Relaxed crystal structures

Tl5SmTe4 (P-1), relaxed in r2SCAN+rVV10:
{"group": "P-1", "cell": {"a": 8.85, "b": 8.804, "c": 12.853, "alpha": 88.69, "beta": 89.21, "gamma": 90.26}, "sites": [["Tl", "1a", 0, 0, 0], ["Sm", "1b", 0, 0, 0.5], ["Sm", "1e", 0.5, 0.5, 0], ["Sm", "1h", 0.5, 0.5, 0.5], ["Tl", "2i", 0.1646, 0.6762, 0.1825], ["Tl", "2i", 0.8638, 0.3499, 0.1547], ["Tl", "2i", 0.3373, 0.1171, 0.1702], ["Tl", "2i", 0.6421, 0.8483, 0.1669], ["Tl", "2i", 0.8547, 0.6297, 0.3363], ["Tl", "2i", 0.1368, 0.3573, 0.3357], ["Tl", "2i", 0.6311, 0.1335, 0.3382], ["Te", "2i", 0.3532, 0.8272, -0.0049], ["Te", "2i", 0.1791, 0.346, 0.0043], ["Te", "2i", 0.8181, 0.3212, 0.5078], ["Te", "2i", 0.6729, 0.8241, 0.4982], ["Te", "2i", -0.0094, 0.0027, 0.2619], ["Te", "2i", 0.4993, 0.4946, 0.2515]]}

BaIn4Te3 (I4/mcm), relaxed in r2SCAN+rVV10:
{"group": "I4/mcm", "cell": {"a": 8.939, "c": 13.235}, "sites": [["Ba", "4c", 0, 0, 0], ["In", "16l", 0.1477, 0.6477, 0.1638], ["Te", "4a", 0, 0, 0.25], ["Te", "8h", 0.3438, 0.8438, 0]]}

Tl4BaTe3 (R-3m), relaxed in r2SCAN+rVV10:
{"group": "R-3m", "cell": {"a": 4.843, "c": 43.479}, "sites": [["Ba", "3a", 0, 0, 0], ["Te", "6c", 0, 0, 0.3807], ["Tl", "6c", 0, 0, 0.2479], ["Tl", "6c", 0, 0, 0.1293], ["Te", "3b", 0, 0, 0.5]]}
